Relaxed structures: Cmcm ScGe(010) on Pnma MoO3(100)

1 cell of ScGe(010) on 1 of MoO3(100), with [001] along [010]; the film is strained by −1.9% and −2.7% in the plane and +1.0% along its normal. The learned potential PET-MAD placed the film on the substrate, for up to three pairs of terminations. DFT then relaxed up to 6 Å on each side of the interface, with the rest of the substrate held and the rest of the film rigid, and the same atoms of each slab alone.

The interface (6 Ge, 6 Mo, 18 O and 6 Sc atoms), relaxed in r2SCAN+rVV10:
36
Lattice="3.6869 0 0 0 3.9015 0 0 0 48" pbc="T T F"
O 0.919 0.112 6.996
Mo 0.919 0.282 8.653
O 0.918 2.015 8.869
O 2.762 3.886 9.194
O 0.917 0.001 11.031
O 2.76 1.88 11.33
Mo 2.764 3.609 11.558
O 2.765 3.767 13.223
O 0.922 1.817 13.818
Mo 0.922 1.651 15.484
O 0.922 3.819 15.706
O 2.765 1.95 16.014
O 0.922 1.951 17.835
O 2.765 0.082 18.143
Mo 2.765 2.25 18.365
O 2.765 2.085 20.031
O 0.922 0.134 20.626
Mo 0.921 0.138 22.285
O 0.927 2.081 22.523
O 2.765 0.129 23.021
O 0.924 0.125 24.709
Mo 2.767 0.13 25.095
O 2.767 2.081 25.377
O 2.768 0.133 26.987
Sc 2.769 2.08 27.7
Ge 0.925 0.107 28.936
Ge 2.768 0.08 30.587
Sc 0.925 2.035 31.099
Sc 2.768 0.079 33.348
Ge 0.925 2.03 33.847
Ge 2.768 2.03 35.66
Sc 0.925 0.08 36.159
Sc 2.764 2.03 38.417
Ge 0.919 0.08 38.906
Ge 2.762 0.083 40.804
Sc 0.919 2.034 41.087

The slab of Pnma MoO3(100) alone (6 Mo and 18 O atoms), relaxed in r2SCAN+rVV10:
24
Lattice="3.6869 0 0 0 3.9015 0 0 0 33.6" pbc="T T F"
O 0.919 0.112 6.803
Mo 0.919 0.282 8.459
O 0.918 2.015 8.676
O 2.762 3.886 9
O 0.917 0.001 10.837
O 2.76 1.88 11.137
Mo 2.764 3.609 11.365
O 2.765 3.767 13.03
O 0.922 1.817 13.625
Mo 0.922 1.651 15.291
O 0.922 3.819 15.513
O 2.765 1.95 15.821
O 0.922 1.951 17.642
O 2.765 0.082 17.95
Mo 2.765 2.25 18.172
O 2.765 2.085 19.838
O 0.922 0.134 20.433
Mo 0.922 0.302 22.093
O 0.922 2.038 22.312
O 2.766 0.048 22.637
O 0.919 0.051 24.475
O 2.763 2.041 24.81
Mo 2.763 0.3 25.021
O 2.763 0.131 26.678

The strained slab of Cmcm ScGe(010) alone (6 Ge and 6 Sc atoms), relaxed in r2SCAN+rVV10:
12
Lattice="3.6869 0 0 0 3.9015 0 0 0 25.92" pbc="T T F"
Sc 2.773 1.915 6.635
Ge 0.929 3.866 6.873
Ge 2.773 3.864 8.814
Sc 0.93 1.913 9.29
Sc 2.774 3.863 11.555
Ge 0.93 1.912 12.054
Ge 2.774 1.913 13.867
Sc 0.93 3.863 14.366
Sc 2.769 1.913 16.624
Ge 0.925 3.864 17.113
Ge 2.767 3.867 19.011
Sc 0.924 1.917 19.294
